Relaxed crystal structures

TiTa2Fe2CoAs3 (Imm2), relaxed in r2SCAN:
{"group": "Imm2", "cell": {"a": 3.982, "b": 11.939, "c": 5.634}, "sites": [["Ti", "2a", 0, 0, 0.5], ["Ta", "4d", 0, 0.3325, 0.498], ["Co", "2b", 0, 0.5, 0.7486], ["Fe", "4d", 0, 0.1669, 0.7485], ["As", "2a", 0, 0, -0.0032], ["As", "4d", 0, 0.3349, -0.0008]]}

TiTaFeCoAs2 (Pmn21), relaxed in r2SCAN:
{"group": "Pmn2_1", "cell": {"a": 3.972, "b": 7.934, "c": 5.619}, "sites": [["Ta", "2a", 0, 0.1255, 0.5], ["Ti", "2a", 0, 0.6253, 0.5027], ["Fe", "2a", 0, 0.8742, 0.7497], ["Co", "2a", 0, 0.3758, 0.7524], ["As", "2a", 0, 0.1271, 0.001], ["As", "2a", 0, 0.6225, 0.0014]]}

HfTaFeCoAs2 (Pmn21), relaxed in r2SCAN:
{"group": "Pmn2_1", "cell": {"a": 4.036, "b": 8.086, "c": 5.717}, "sites": [["Ta", "2a", 0, 0.1228, 0.5], ["Hf", "2a", 0, 0.6264, 0.4953], ["Fe", "2a", 0, 0.8812, 0.7544], ["Co", "2a", 0, 0.3694, 0.7405], ["As", "2a", 0, 0.1226, 0.0032], ["As", "2a", 0, 0.6282, -0.0071]]}

TiTaFeCoAs2 (P21/m), relaxed in r2SCAN:
{"group": "P2_1/m", "cell": {"a": 6.301, "b": 3.611, "c": 7.326, "beta": 91.61}, "sites": [["Ta", "2e", 0.0289, 0.25, 0.6627], ["Ti", "2e", 0.5365, 0.25, 0.823], ["Fe", "2e", 0.1353, 0.25, 0.0632], ["Co", "2e", 0.6474, 0.25, 0.4384], ["As", "2e", 0.7534, 0.25, 0.1334], ["As", "2e", 0.2799, 0.25, 0.3745]]}

TiTaFeCoAs2 (Pmm2), relaxed in r2SCAN:
{"group": "Pmm2", "cell": {"a": 3.972, "b": 11.903, "c": 5.619}, "sites": [["Ta", "1a", 0, 0, 0.5], ["Fe", "1c", 0.5, 0, 0.249], ["As", "1a", 0, 0, -0.0007], ["Ta", "2h", 0.5, 0.1686, 0.0014], ["Fe", "2g", 0, 0.1684, 0.7514], ["As", "2h", 0.5, 0.169, 0.502], ["Ti", "2g", 0, 0.3348, 0.5039], ["Co", "2h", 0.5, 0.3353, 0.253], ["As", "2g", 0, 0.3358, 0.0026], ["Ti", "1d", 0.5, 0.5, 0.0038], ["Co", "1b", 0, 0.5, 0.755], ["As", "1d", 0.5, 0.5, 0.5051]]}

TiTaFeCoAs2 (Pmn21), relaxed in PBEsol:
{"group": "Pmn2_1", "cell": {"a": 3.954, "b": 7.899, "c": 5.594}, "sites": [["Ta", "2a", 0, 0.1257, 0.5], ["Ti", "2a", 0, 0.6251, 0.5023], ["Fe", "2a", 0, 0.8739, 0.7494], ["Co", "2a", 0, 0.3762, 0.7523], ["As", "2a", 0, 0.1273, 0.0007], ["As", "2a", 0, 0.6225, 0.0013]]}
